Relaxed surfaces of W3TaTiHg (P4/nmm)

Miller indices refer to the conventional cell with roughly a = 3.2 Å, c = 20.1 Å. A slab's termination, or an adsorbate's site, needn't be the most stable one. Unless it was free, the lattice is the bulk crystal's, which may come from another functional.

A (001) slab (2 Hg, 2 Ta, 2 Ti and 6 W atoms), relaxed in r2SCAN:
12
Lattice="3.2036 0 0 0 3.2036 0 0 0 32.8101" pbc="T T F"
Hg 2.403 2.403 7.412
Ti 0.801 0.801 9.256
W 2.403 2.403 10.818
W 0.801 0.801 12.343
Ta 2.403 2.403 14.001
W 0.801 0.801 15.636
W 2.403 2.403 17.175
Ta 0.801 0.801 18.809
W 2.403 2.403 20.467
W 0.801 0.801 21.992
Ti 2.403 2.403 23.554
Hg 0.801 0.801 25.398

A (111) slab (10 Hg, 10 Ta, 10 Ti and 30 W atoms), relaxed in r2SCAN:
60
Lattice="4.5305 0 0 2.2653 20.1008 0 0 0 25.9217" pbc="T T F"
Hg 4.531 11.061 7.355
Ti 2.265 12.866 7.759
W 4.531 14.353 7.986
W 2.265 15.75 8.142
Ta 4.531 17.409 8.19
W 2.265 18.984 8.464
W 2.265 0.362 8.629
Ta 4.531 1.96 8.709
Hg 4.531 8.333 8.909
W 2.265 3.596 9.03
W 4.531 4.992 9.178
Ti 2.265 6.484 9.233
Hg 2.265 10.421 9.464
Ti 4.531 12.401 9.872
W 2.265 13.944 10.121
W 4.531 15.475 10.292
Ta 2.265 17.1 10.462
W 4.531 18.701 10.632
W 4.531 0.141 10.801
Ta 2.265 1.749 10.988
W 4.531 3.378 11.181
W 2.265 4.929 11.359
Ti 4.531 6.477 11.436
Hg 2.265 8.28 11.619
Hg 4.531 10.244 11.87
Ti 2.265 12.086 12.103
W 4.531 13.612 12.333
W 2.265 15.164 12.515
Ta 4.531 16.825 12.698
W 2.265 18.438 12.877
W 4.531 19.977 13.044
Ta 4.531 1.489 13.223
W 2.265 3.149 13.407
W 4.531 4.701 13.589
Ti 2.265 6.228 13.818
Hg 4.531 8.069 14.052
Hg 2.265 10.034 14.303
Ti 4.531 11.837 14.486
W 2.265 13.384 14.563
W 4.531 14.936 14.741
Ta 2.265 16.564 14.934
W 4.531 18.173 15.121
W 2.265 19.713 15.289
Ta 2.265 1.213 15.46
W 4.531 2.839 15.629
W 2.265 4.37 15.8
Ti 4.531 5.913 16.05
Hg 2.265 7.892 16.457
Ti 2.265 11.83 16.688
W 4.531 13.322 16.743
W 2.265 14.718 16.892
Hg 4.531 9.981 17.013
Ta 4.531 16.353 17.213
W 2.265 17.952 17.293
W 4.531 19.43 17.458
Ta 4.531 0.905 17.732
W 2.265 2.564 17.78
W 4.531 3.961 17.936
Ti 2.265 5.447 18.163
Hg 4.531 7.253 18.567

A (110) slab (10 Hg, 10 Ta, 10 Ti and 30 W atoms), relaxed in r2SCAN:
60
Lattice="4.5305 0 0 0 19.9727 0 0 0 23.961" pbc="T T F"
Hg 2.265 8.871 7.158
Hg 0 11.101 7.158
Ta 2.265 2.342 7.438
Ta 0 17.63 7.438
W 0 0.743 7.539
Ti 0 6.927 7.457
Ti 2.265 13.046 7.457
W 2.265 19.23 7.539
W 0 4.006 7.572
W 2.265 5.407 7.562
W 0 14.565 7.562
W 2.265 15.967 7.572
Ti 2.265 7.132 9.615
Hg 0 8.981 9.607
Hg 2.265 10.991 9.607
Ti 0 12.841 9.615
W 2.265 0.776 9.722
Ta 0 2.393 9.727
W 2.265 4.033 9.736
W 0 5.582 9.729
W 2.265 14.391 9.729
W 0 15.94 9.736
Ta 2.265 17.579 9.727
W 0 19.196 9.722
W 0 0.776 11.981
Ta 2.265 2.401 11.981
W 0 4.074 11.981
W 2.265 5.635 11.981
Ti 0 7.152 11.981
Hg 2.265 8.953 11.981
Hg 0 11.02 11.981
Ti 2.265 12.821 11.981
W 0 14.338 11.981
W 2.265 15.898 11.981
Ta 0 17.572 11.981
W 2.265 19.197 11.981
W 2.265 0.776 14.239
Ta 0 2.393 14.234
W 2.265 4.033 14.225
W 0 5.582 14.232
W 2.265 14.391 14.232
W 0 15.94 14.225
Ta 2.265 17.579 14.234
W 0 19.196 14.239
Ti 2.265 7.132 14.346
Ti 0 12.841 14.346
Hg 0 8.981 14.354
Hg 2.265 10.991 14.354
W 0 0.743 16.422
W 0 4.006 16.389
W 2.265 5.407 16.399
W 0 14.565 16.399
W 2.265 15.967 16.389
W 2.265 19.23 16.422
Ta 2.265 2.342 16.523
Ti 0 6.927 16.504
Ti 2.265 13.046 16.504
Ta 0 17.63 16.523
Hg 2.265 8.871 16.803
Hg 0 11.101 16.803

A (103) slab (8 Hg, 8 Ta, 8 Ti and 24 W atoms), relaxed in r2SCAN with the first 20 atoms held:
48
Lattice="3.2036 0 0 0 22.1647 0 0 0 26.968" pbc="T T F"
Ti 2.403 9.163 11.124
W 0.801 21.309 11.636
Ta 0.801 14.095 11.72
Hg 0.801 6.803 11.766
Hg 2.403 4.25 12.315
W 2.403 11.908 12.445
Ta 2.403 19.122 12.361
Ti 0.801 1.889 12.957
W 0.801 16.956 13.097
W 0.801 9.831 13.223
W 2.403 21.996 13.744
W 2.403 14.872 13.871
Ti 2.403 7.774 14.011
W 0.801 19.92 14.523
Ta 0.801 12.706 14.607
Hg 0.801 5.414 14.653
Hg 2.403 2.86 15.202
Ta 2.403 17.733 15.248
W 2.403 10.519 15.332
Ti 0.801 0.5 15.844
W 0.801 12.595 7.722
Ti 2.403 10.571 8.211
W 2.403 17.623 8.302
Hg 0.801 8.152 8.797
Ta 0.801 15.547 8.779
W 0.801 0.52 8.95
Hg 2.403 5.472 9.168
Ta 2.403 20.547 9.425
W 2.403 13.317 9.583
Ti 0.801 3.139 9.933
W 0.801 18.363 10.209
W 0.801 11.228 10.371
W 2.403 1.199 10.882
W 2.403 16.259 10.998
W 0.801 15.569 15.97
W 0.801 8.464 16.086
W 2.403 20.6 16.597
W 2.403 13.464 16.759
Ti 2.403 6.524 17.035
W 0.801 18.51 17.385
Ta 0.801 11.281 17.543
Hg 0.801 4.191 17.8
W 2.403 9.143 18.018
Hg 2.403 1.511 18.171
Ta 2.403 16.281 18.189
W 0.801 14.204 18.665
Ti 0.801 21.257 18.757
W 2.403 19.233 19.246

A (112) slab (10 Hg, 10 Ta, 10 Ti and 30 W atoms), relaxed in r2SCAN with the first 26 atoms held:
60
Lattice="4.5305 0 0 0 20.4801 0 0 0 27.6985" pbc="T T F"
W 0 17.974 11.469
W 2.265 19.479 11.811
Hg 0 9.492 11.868
Ta 0 0.591 12.172
Ti 2.265 11.295 12.277
W 2.265 2.206 12.538
W 0 12.77 12.612
W 0 3.702 12.878
W 2.265 14.265 12.951
Ti 2.265 5.176 13.212
Ta 0 15.881 13.317
Hg 0 6.979 13.621
W 2.265 17.473 13.679
W 0 18.977 14.02
Hg 2.265 8.991 14.077
Ta 2.265 0.09 14.381
Ti 0 10.794 14.486
W 0 1.705 14.747
W 2.265 12.269 14.821
W 2.265 3.2 15.087
W 0 13.764 15.16
Ti 0 4.675 15.421
Ta 2.265 15.379 15.527
Hg 2.265 6.478 15.83
W 0 16.972 15.888
W 2.265 18.476 16.229
Hg 0 10.79 7.383
Ti 2.265 12.489 8
W 0 13.965 8.369
W 2.265 15.336 8.672
Ta 0 16.977 8.902
W 2.265 18.509 9.345
Hg 2.265 9.985 9.573
W 0 19.961 9.676
Ta 2.265 1.055 9.933
Ti 0 11.808 10.011
W 0 2.65 10.423
W 2.265 13.321 10.448
W 2.265 4.03 10.735
W 0 14.822 10.779
Ti 0 5.507 10.976
Hg 2.265 7.378 10.983
Ta 2.265 16.414 11.125
Ta 0 20.036 16.573
Hg 0 8.592 16.716
Ti 2.265 10.463 16.723
W 2.265 1.148 16.92
W 0 11.941 16.964
W 0 2.649 17.25
W 2.265 13.32 17.276
Ti 2.265 4.162 17.688
Ta 0 14.916 17.766
W 2.265 16.489 18.023
Hg 0 5.985 18.126
W 0 17.941 18.353
Ta 2.265 19.474 18.797
W 0 0.634 19.026
W 2.265 2.006 19.33
Ti 0 3.481 19.698
Hg 2.265 5.181 20.316

A (113) slab (10 Hg, 10 Ta, 10 Ti and 30 W atoms), relaxed in r2SCAN with the first 28 atoms held:
60
Lattice="4.5305 0 0 2.2653 21.0972 0 0 0 28.0561" pbc="T T F"
W 2.265 16.354 11.635
Ti 4.531 9.627 11.739
Ti 4.531 3.444 12.028
W 4.531 17.814 12.132
W 2.265 11.059 12.226
Hg 2.265 5.194 12.624
W 4.531 12.51 12.72
Ta 2.265 19.36 12.658
W 4.531 20.928 13.191
Hg 4.531 7.147 13.288
Ta 2.265 14.078 13.254
W 4.531 1.283 13.685
W 4.531 15.624 13.78
Ti 2.265 8.897 13.884
Ti 2.265 2.714 14.173
W 2.265 17.085 14.277
W 4.531 10.329 14.371
Hg 4.531 4.465 14.768
Ta 4.531 18.63 14.802
W 2.265 11.781 14.865
W 2.265 20.198 15.336
Hg 2.265 6.417 15.433
Ta 4.531 13.349 15.398
W 2.265 0.553 15.83
W 2.265 14.894 15.924
Ti 4.531 8.168 16.028
Ti 4.531 1.985 16.317
W 4.531 16.355 16.421
Ti 4.531 11.26 7.639
W 2.265 12.691 8.153
W 4.531 14.026 8.574
Hg 4.531 8.582 8.95
Ta 2.265 15.639 8.979
Ti 2.265 10.347 9.527
W 4.531 17.116 9.583
Hg 4.531 5.601 10.11
W 4.531 11.834 10.132
W 2.265 18.526 10.064
Ta 4.531 20.084 10.499
W 2.265 13.295 10.621
Hg 2.265 7.871 11.078
Ta 4.531 14.839 11.127
W 4.531 0.532 11.15
W 2.265 1.875 11.614
W 2.265 9.736 16.443
W 4.531 11.08 16.906
Ta 2.265 17.869 16.93
Hg 2.265 3.74 16.978
W 4.531 19.414 17.435
Ta 2.265 12.625 17.557
Hg 4.531 6.011 17.946
W 2.265 20.874 17.924
W 4.531 14.183 17.992
Ti 2.265 1.265 18.53
W 2.265 15.593 18.473
Hg 4.531 3.03 19.106
Ta 4.531 17.07 19.077
W 2.265 18.683 19.482
W 4.531 20.017 19.903
Ti 4.531 0.352 20.417

A (102) slab (8 Hg, 8 Ta, 8 Ti and 24 W atoms), relaxed in r2SCAN with the first 16 atoms held:
48
Lattice="3.2036 0 0 0 20.9753 0 0 0 26.2066" pbc="T T F"
Ti 0.801 4.565 11.461
Ta 2.403 20.573 11.55
Ta 0.801 15.506 11.606
Ti 2.403 10.539 11.695
W 2.403 2.636 12.524
W 2.403 13.439 12.626
W 0.801 18.53 12.576
Hg 0.801 8.289 12.656
W 0.801 0.686 13.581
Hg 2.403 5.836 13.551
W 2.403 16.571 13.63
W 0.801 11.49 13.682
Ti 0.801 3.586 14.511
Ta 2.403 19.595 14.6
Ti 2.403 9.561 14.746
Ta 0.801 14.527 14.657
Hg 2.403 7.534 7.346
W 0.801 2.629 7.674
W 2.403 18.528 7.727
W 0.801 13.542 7.829
Ti 0.801 5.256 8.193
Ta 2.403 0.581 8.453
Ti 2.403 11.596 8.543
Ta 0.801 16.54 8.49
Hg 0.801 9.351 9.364
W 2.403 3.562 9.516
W 0.801 19.519 9.521
W 2.403 14.454 9.601
Hg 2.403 6.753 10.369
W 0.801 1.636 10.552
W 0.801 12.475 10.646
W 2.403 17.549 10.593
W 2.403 1.65 15.56
W 0.801 17.551 15.613
W 2.403 12.489 15.654
Hg 0.801 7.372 15.838
W 0.801 20.647 16.605
W 0.801 10.563 16.69
W 2.403 15.582 16.686
Hg 2.403 4.774 16.843
Ti 0.801 2.529 17.663
Ta 2.403 18.56 17.717
Ta 0.801 13.544 17.754
Ti 2.403 8.869 18.014
W 2.403 0.583 18.378
W 2.403 11.496 18.533
W 0.801 16.573 18.48
Hg 0.801 6.591 18.861

A (213) slab (16 Hg, 16 Ta, 16 Ti and 48 W atoms), relaxed in r2SCAN:
96
Lattice="7.1634 0 0 -1.4327 20.43 0 0 0 26.3577" pbc="T T F"
W 5.323 6.443 7.736
W 3.234 1.623 8.004
Ti 0.291 8.108 7.956
Hg 2.592 10.099 8.056
Ta 5.344 3.409 8.207
Hg 4.626 12.494 8.188
W -0.35 17.258 8.369
Ta 1.81 19.04 8.54
W 0.26 5.212 8.555
Ti -0.499 14.559 8.751
W 5.302 0.374 8.871
W 2.434 6.804 8.896
Ti 4.731 8.493 9.135
Hg -0.377 10.655 9.052
W 0.305 1.994 9.169
Hg 1.766 12.884 9.214
W 1.729 16.037 9.226
Ta 2.485 3.759 9.463
W 3.882 17.577 9.537
Ta -1.078 19.358 9.813
W 4.636 5.505 9.925
Ti 3.964 14.674 10.009
W 2.501 0.664 10.212
W -0.369 7.15 10.281
Ti 1.776 8.829 10.512
W 4.646 2.325 10.59
W -1.082 16.277 10.585
Ta 6.808 4.055 10.922
Hg 3.954 10.81 10.852
W 1.08 17.9 10.949
Hg 6.112 12.923 11.147
W 1.796 5.835 11.263
Ta 3.231 19.643 11.256
Ti 1.081 14.835 11.525
W 6.815 0.959 11.591
W 3.938 7.531 11.629
Ti 6.099 9.204 11.938
W 1.792 2.635 11.967
W 3.225 16.499 11.952
Hg 1.096 11.149 12.192
Ta 3.931 4.376 12.341
W 5.375 18.18 12.328
Hg 3.228 13.226 12.524
W 6.082 6.169 12.667
Ta 0.353 19.952 12.668
W 3.935 1.275 12.989
W 1.073 7.841 13.008
Ti 5.361 15.158 12.996
W 0.36 16.808 13.349
W 6.094 2.945 13.369
Ti 3.235 9.492 13.361
Ta 1.079 4.697 13.69
W 2.514 18.481 13.691
Hg 5.369 11.424 13.834
W 3.221 6.47 14.029
Ta 4.665 20.274 14.017
Hg 0.337 13.501 14.166
W 1.074 1.584 14.39
W 5.371 8.151 14.406
Ti 2.497 15.446 14.42
W 4.658 17.118 14.728
W 3.213 3.26 14.766
Ti 0.352 9.814 14.833
Ta 5.365 5.007 15.102
W -0.363 18.814 15.095
Hg 2.484 11.726 15.21
Ta 3.221 0.164 15.436
W 0.353 6.75 15.408
Hg 4.642 13.84 15.506
W 5.382 1.894 15.768
W 2.514 8.373 15.772
Ti -0.344 15.821 15.845
W 0.365 3.556 16.145
W 1.802 17.5 16.077
Ti 4.632 9.976 16.349
W 3.96 19.144 16.433
Ta 2.51 5.291 16.545
W 4.714 7.073 16.82
Ta 0.38 0.461 16.895
W -0.296 8.613 17.132
Hg -0.333 11.766 17.143
W 2.56 2.226 17.189
Ti 3.865 16.157 17.223
Hg 1.809 13.995 17.306
W 4.727 3.846 17.487
W -1.002 17.846 17.462
Ti 1.931 10.09 17.606
Ta -0.378 5.609 17.818
W 1.173 19.438 17.803
W 1.783 7.392 17.989
Ta 4.685 0.811 18.151
Hg 3.97 12.155 18.17
Hg 6.004 14.55 18.301
W 6.795 2.597 18.354
Ti 1.142 16.541 18.402
W 3.273 18.206 18.621

A (212) slab (16 Hg, 16 Ta, 16 Ti and 48 W atoms), relaxed in r2SCAN:
96
Lattice="7.1634 0 0 1.4327 20.1772 0 0 0 27.1249" pbc="T T F"
W 1.021 5.945 7.775
Ta 1.144 2.965 8.101
Ti 3.196 7.582 8.095
Hg 5.472 9.552 8.368
W 3.188 4.67 8.514
Hg 7.481 11.901 8.632
W 2.561 20.096 8.563
W 3.177 1.398 8.935
W 5.326 6.193 8.949
W 2.533 16.737 9.048
Ta 5.358 3.109 9.244
Ti 7.616 7.876 9.294
Ti 2.341 13.95 9.264
Ta 4.609 18.484 9.271
Hg 2.498 10.024 9.374
Hg 4.614 12.26 9.598
W 5.307 0.015 9.772
W 4.56 15.422 9.799
W 0.35 4.842 9.885
W 0.349 1.642 10.273
W 6.713 16.925 10.257
W 2.521 6.467 10.356
Ti 6.8 14.007 10.527
Ti 4.655 8.115 10.729
Ta 1.777 18.675 10.709
Ta 2.532 3.337 10.787
W 2.506 0.205 11.217
W 4.68 5.079 11.248
Hg 6.838 10.029 11.204
W 1.766 15.541 11.191
Hg 1.811 12.127 11.564
W 4.671 1.831 11.676
W 6.817 6.743 11.733
W 3.932 17.133 11.681
Ti 3.913 14.044 12.016
Ta 6.081 18.857 12.1
Ta 6.799 3.547 12.198
Ti 1.827 8.377 12.175
Hg 3.973 10.3 12.546
W 6.801 0.399 12.61
W 6.073 15.677 12.569
W 1.793 5.309 12.675
Hg 6.08 12.369 12.919
W 1.788 2.038 13.118
W 3.951 6.945 13.13
W 8.226 17.322 13.076
Ti 1.055 14.255 13.497
Ta 3.217 19.068 13.55
Ta 3.946 3.755 13.575
Ti 6.108 8.567 13.628
W 3.943 0.607 14.007
W 6.101 5.501 14.049
W 3.212 15.877 13.995
Hg 1.083 10.453 14.206
W 6.093 2.246 14.515
W 5.37 17.513 14.45
W 1.09 7.145 14.556
Hg 3.19 12.522 14.579
Ta 7.527 19.275 14.927
Ta 1.082 3.965 15.025
Ti 5.337 14.445 14.95
Ti 3.25 8.778 15.109
W 1.059 0.814 15.449
W 3.231 5.689 15.443
W 7.509 16.079 15.392
Hg 5.352 10.695 15.561
W 3.225 2.44 15.908
W 5.397 7.281 15.934
Hg 7.488 12.793 15.921
W 2.483 17.743 15.877
Ta 4.631 19.485 16.338
Ta 5.386 4.147 16.416
Ti 2.508 14.707 16.396
Ti 7.527 8.815 16.598
W 4.642 16.355 16.769
W 5.382 1.003 16.852
W 0.45 5.897 16.868
W 6.813 17.98 17.24
W 2.603 7.4 17.326
W 0.424 2.63 17.353
Hg 2.549 10.563 17.527
Hg 4.665 12.798 17.751
Ti 6.711 14.946 17.831
Ta 2.554 4.339 17.854
Ti 4.823 8.872 17.861
Ta 1.806 19.713 17.881
W 4.63 6.085 18.077
W 2.553 1.246 18.19
W 1.838 16.629 18.176
Hg 6.846 10.921 18.493
W 4.603 2.726 18.562
W 3.975 18.152 18.611
Hg 1.692 13.271 18.757
Ti 3.967 15.24 19.03
Ta 6.02 19.858 19.024
W 6.142 16.877 19.35

A (212) slab (16 Hg, 16 Ta, 16 Ti and 48 W atoms), relaxed in r2SCAN:
96
Lattice="7.1634 0 0 1.4327 20.1772 0 0 0 26.219" pbc="T T F"
Ta 1.088 2.935 7.655
Ti 3.298 7.539 7.699
Hg 5.496 9.542 7.841
Hg 7.456 11.949 7.903
W 3.186 4.648 8.135
W 7.568 15.2 8.123
W 2.602 20.027 8.125
W 3.166 1.398 8.477
W 5.294 6.14 8.54
W 2.425 16.707 8.529
Ta 5.354 3.097 8.819
Ti 2.421 13.813 8.812
Ta 4.628 18.456 8.815
Ti 7.538 7.788 8.919
Hg 2.414 9.95 8.909
W 5.309 0.011 9.341
Hg 4.647 12.074 9.332
W 4.58 15.41 9.335
W 7.503 4.855 9.372
W 0.354 1.644 9.812
W 6.795 16.931 9.783
W 2.504 6.471 9.896
Ti 6.773 13.905 10.079
Ta 2.513 3.339 10.333
Ti 4.673 8.12 10.261
Ta 1.78 18.683 10.258
Hg 6.813 10.058 10.692
W 1.779 15.52 10.749
W 2.514 0.201 10.768
W 4.67 5.075 10.81
Hg 1.791 12.101 11.079
W 4.661 1.825 11.226
W 3.936 17.122 11.211
W 6.812 6.736 11.268
Ti 3.937 14.029 11.548
Ta 6.798 3.55 11.719
Ti 1.792 8.363 11.706
Ta 6.089 18.859 11.664
Hg 3.954 10.27 12.131
W 6.081 15.663 12.129
W 6.806 0.401 12.172
W 1.787 5.31 12.23
Hg 6.083 12.358 12.548
W 8.233 17.308 12.623
W 1.787 2.038 12.657
W 3.944 6.951 12.673
Ta 3.942 3.761 13.135
Ti 1.065 14.253 13.053
Ta 3.221 19.061 13.084
Ti 6.098 8.57 13.166
W 3.219 15.871 13.546
W 3.944 0.607 13.562
W 6.094 5.514 13.596
Hg 1.081 10.464 13.671
W 6.088 2.244 14.047
W 5.376 17.512 13.989
W 1.083 7.159 14.09
Hg 3.209 12.552 14.088
Ti 5.371 14.459 14.513
Ta 7.529 19.272 14.5
Ta 1.074 3.963 14.555
Ti 3.226 8.793 14.671
W 1.07 0.82 14.993
W 3.227 5.7 15.008
W 7.514 16.087 14.951
Hg 5.372 10.721 15.14
W 2.493 17.747 15.409
W 3.217 2.444 15.451
W 5.384 7.302 15.47
Hg 7.514 12.764 15.527
Ta 4.65 19.483 15.886
Ta 5.383 4.139 15.961
Ti 2.49 14.702 15.958
Ti 7.553 8.917 16.14
W 4.66 16.351 16.323
W 5.377 1 16.407
W 7.532 5.891 16.436
W 6.824 17.967 16.847
W 0.422 2.633 16.878
W 2.583 7.412 16.884
Hg 2.516 10.748 16.887
Hg 4.749 12.872 17.31
Ti 6.789 15.034 17.3
Ta 2.536 4.367 17.404
Ti 4.743 9.009 17.407
Ta 1.809 19.725 17.4
W 2.564 1.247 17.742
W 4.738 6.116 17.69
W 1.869 16.682 17.679
W 4.562 2.796 18.094
W 6.758 7.622 18.096
W 3.977 18.174 18.084
Hg 6.871 10.873 18.316
Hg 1.667 13.28 18.378
Ti 3.866 15.283 18.52
Ta 6.076 19.888 18.564
